Relaxed crystal structures

TlV3O8 (P21/m), relaxed in r2SCAN:
{"group": "P2_1/m", "cell": {"a": 8.045, "b": 8.335, "c": 5.074, "beta": 95.77}, "sites": [["Tl", "2e", 0.0779, 0.25, 0.8469], ["V", "2e", 0.5723, 0.25, 0.0994], ["V", "4f", 0.6774, 0.0528, 0.6255], ["O", "2e", 0.4241, 0.25, 0.8669], ["O", "2e", 0.7509, 0.25, 0.5174], ["O", "4f", 0.8216, 0.9324, 0.5576], ["O", "4f", 0.7172, 0.0982, 0.9625], ["O", "4f", 0.5088, 0.0879, 0.3227]]}

KV4O10F (Cm), relaxed in r2SCAN:
{"group": "Cm", "cell": {"a": 9.232, "b": 11.507, "c": 6.509, "beta": 135.06}, "sites": [["K", "2a", 0.29, 0, 0], ["F", "2a", -0.0465, 0, -0.0846], ["V", "4b", -0.0896, 0.1796, -0.1114], ["V", "4b", -0.0642, 0.2455, 0.4077], ["O", "4b", -0.0928, 0.318, -0.115], ["O", "4b", -0.0339, 0.1622, 0.6508], ["O", "4b", 0.2237, 0.1752, 0.2122], ["O", "4b", 0.9208, 0.1558, 0.1798], ["O", "4b", 0.6371, 0.1537, 0.5793]]}

KV4O10F (Cmc21), relaxed in r2SCAN:
{"group": "Cmc2_1", "cell": {"a": 11.389, "b": 9.163, "c": 9.231}, "sites": [["K", "4a", 0, 0.134, 0], ["V", "8b", 0.1778, 0.2573, 0.3228], ["V", "8b", 0.2259, 0.49, 0.0571], ["O", "8b", 0.1353, 0.3978, 0.4485], ["O", "8b", 0.1431, 0.3675, 0.1516], ["O", "8b", 0.1713, 0.0989, 0.4517], ["O", "8b", 0.1837, 0.2189, 0.8253], ["O", "8b", 0.1967, 0.0929, 0.1684], ["F", "4a", 0, 0.2029, 0.2954]]}

BaV4O11 (Cmc21), relaxed in r2SCAN+U:
{"group": "Cmc2_1", "cell": {"a": 11.132, "b": 9.261, "c": 9.3}, "sites": [["Ba", "4a", 0, 0.1439, 0], ["V", "8b", 0.1605, 0.2588, 0.3343], ["V", "8b", 0.2243, 0.4846, 0.059], ["O", "8b", 0.1276, 0.4038, 0.4517], ["O", "8b", 0.1418, 0.3601, 0.1503], ["O", "8b", 0.1617, 0.0944, 0.4597], ["O", "8b", 0.1915, 0.2279, 0.836], ["O", "8b", 0.1999, 0.0866, 0.1704], ["O", "4a", 0, 0.202, 0.2947]]}

PbV2O5 (Pmmn), relaxed in r2SCAN+U:
{"group": "Pmmn", "origin": 2, "cell": {"a": 11.309, "b": 3.735, "c": 5.074}, "sites": [["Pb", "2b", 0.25, 0.75, 0.8421], ["V", "4f", 0.4078, 0.25, 0.3838], ["O", "2a", 0.25, 0.25, 0.5343], ["O", "4f", 0.5745, 0.25, 0.489], ["O", "4f", 0.3929, 0.25, 0.0639]]}

ZnV4O11 (C2/m), relaxed in r2SCAN:
{"group": "C2/m", "cell": {"a": 9.277, "b": 3.503, "c": 11.009, "beta": 98.41}, "sites": [["Zn", "2c", 0, 0, 0.5], ["V", "4i", 0.6833, 0, 0.3068], ["V", "4i", 0.9389, 0, 0.1438], ["O", "2a", 0, 0, 0], ["O", "4i", 0.8678, 0, 0.3433], ["O", "4i", 0.6167, 0, 0.439], ["O", "4i", 0.4815, 0, 0.1879], ["O", "4i", 0.1484, 0, 0.2608], ["O", "4i", 0.7651, 0, 0.1118]]}

ZnV4O11 (C2/m), relaxed in r2SCAN:
{"group": "C2/m", "cell": {"a": 9.605, "b": 3.553, "c": 12.955, "beta": 109.23}, "sites": [["Zn", "2c", 0, 0, 0.5], ["V", "4i", 0.6445, 0, 0.3282], ["V", "4i", 0.9749, 0, 0.129], ["O", "2a", 0, 0, 0], ["O", "4i", 0.8256, 0, 0.371], ["O", "4i", 0.5861, 0, 0.4359], ["O", "4i", 0.5306, 0, 0.1663], ["O", "4i", 0.098, 0, 0.2862], ["O", "4i", 0.8051, 0, 0.1112]]}

CaV4O11 (C2/m), relaxed in r2SCAN:
{"group": "C2/m", "cell": {"a": 10.057, "b": 3.603, "c": 13.21, "beta": 108.72}, "sites": [["Ca", "2c", 0, 0, 0.5], ["V", "4i", 0.6325, 0, 0.3158], ["V", "4i", 0.9715, 0, 0.1252], ["O", "2a", 0, 0, 0], ["O", "4i", 0.8019, 0, 0.3488], ["O", "4i", 0.5892, 0, 0.4286], ["O", "4i", 0.5237, 0, 0.1597], ["O", "4i", 0.0835, 0, 0.2785], ["O", "4i", 0.8094, 0, 0.1065]]}

CdV4O11 (Cmcm), relaxed in r2SCAN:
{"group": "Cmcm", "cell": {"a": 3.576, "b": 10.019, "c": 25.213}, "sites": [["Cd", "4a", 0, 0, 0], ["V", "8f", 0, 0.2877, 0.0899], ["V", "8f", 0, 0.881, 0.1836], ["O", "8f", 0, 0.1326, 0.071], ["O", "8f", 0, 0.3848, 0.0354], ["O", "8f", 0, 0.3378, 0.1677], ["O", "8f", 0, 0.8163, 0.1092], ["O", "8f", 0, 0.0373, 0.1865], ["O", "4c", 0, 0.8214, 0.25]]}

CaV4O11 (C2/m), relaxed in r2SCAN:
{"group": "C2/m", "cell": {"a": 10.026, "b": 3.604, "c": 26.384, "beta": 108.9}, "sites": [["Ca", "4i", 0.2984, 0, 0.3599], ["V", "4i", 0.3282, 0, 0.0474], ["V", "4i", 0.267, 0, 0.1721], ["V", "4i", 0.9297, 0, 0.2675], ["V", "4i", 0.6662, 0, 0.452], ["O", "4i", 0.4917, 0, 0.059], ["O", "4i", 0.7748, 0, 0.0303], ["O", "4i", 0.2944, 0, 0.1092], ["O", "4i", 0.1043, 0, 0.1629], ["O", "4i", 0.8195, 0, 0.1893], ["O", "4i", 0.3804, 0, 0.2488], ["O", "4i", 0.0998, 0, 0.2838], ["O", "4i", 0.8874, 0, 0.3241], ["O", "4i", 0.7073, 0, 0.3952], ["O", "4i", 0.4959, 0, 0.4365], ["O", "4i", 0.2128, 0, 0.4712]]}

CaV4O11 (C2/m), relaxed in r2SCAN:
{"group": "C2/m", "cell": {"a": 16.184, "b": 3.557, "c": 10.025, "beta": 121.74}, "sites": [["Ca", "2c", 0, 0, 0.5], ["V", "4i", 0.9348, 0, 0.0957], ["V", "4i", 0.3059, 0, 0.1738], ["O", "2a", 0, 0, 0], ["O", "4i", 0.0168, 0, 0.2801], ["O", "4i", 0.8122, 0, 0.1148], ["O", "4i", 0.3945, 0, 0.3641], ["O", "4i", 0.2039, 0, 0.1651], ["O", "4i", 0.3981, 0, 0.0729]]}

CdV4O11 (C2/m), relaxed in r2SCAN:
{"group": "C2/m", "cell": {"a": 9.914, "b": 3.577, "c": 13.191, "beta": 108.84}, "sites": [["Cd", "2c", 0, 0, 0.5], ["V", "4i", 0.6349, 0, 0.3186], ["V", "4i", 0.9723, 0, 0.1258], ["O", "2a", 0, 0, 0], ["O", "4i", 0.8077, 0, 0.3533], ["O", "4i", 0.5882, 0, 0.4306], ["O", "4i", 0.5265, 0, 0.1611], ["O", "4i", 0.0855, 0, 0.2802], ["O", "4i", 0.8077, 0, 0.1071]]}

CdV4O11 (C2/m), relaxed in r2SCAN:
{"group": "C2/m", "cell": {"a": 9.353, "b": 3.531, "c": 11.277, "beta": 97.38}, "sites": [["Cd", "2c", 0, 0, 0.5], ["V", "4i", 0.6778, 0, 0.2924], ["V", "4i", 0.9332, 0, 0.1391], ["O", "2a", 0, 0, 0], ["O", "4i", 0.8595, 0, 0.323], ["O", "4i", 0.6201, 0, 0.4272], ["O", "4i", 0.4776, 0, 0.18], ["O", "4i", 0.1423, 0, 0.2521], ["O", "4i", 0.7616, 0, 0.104]]}
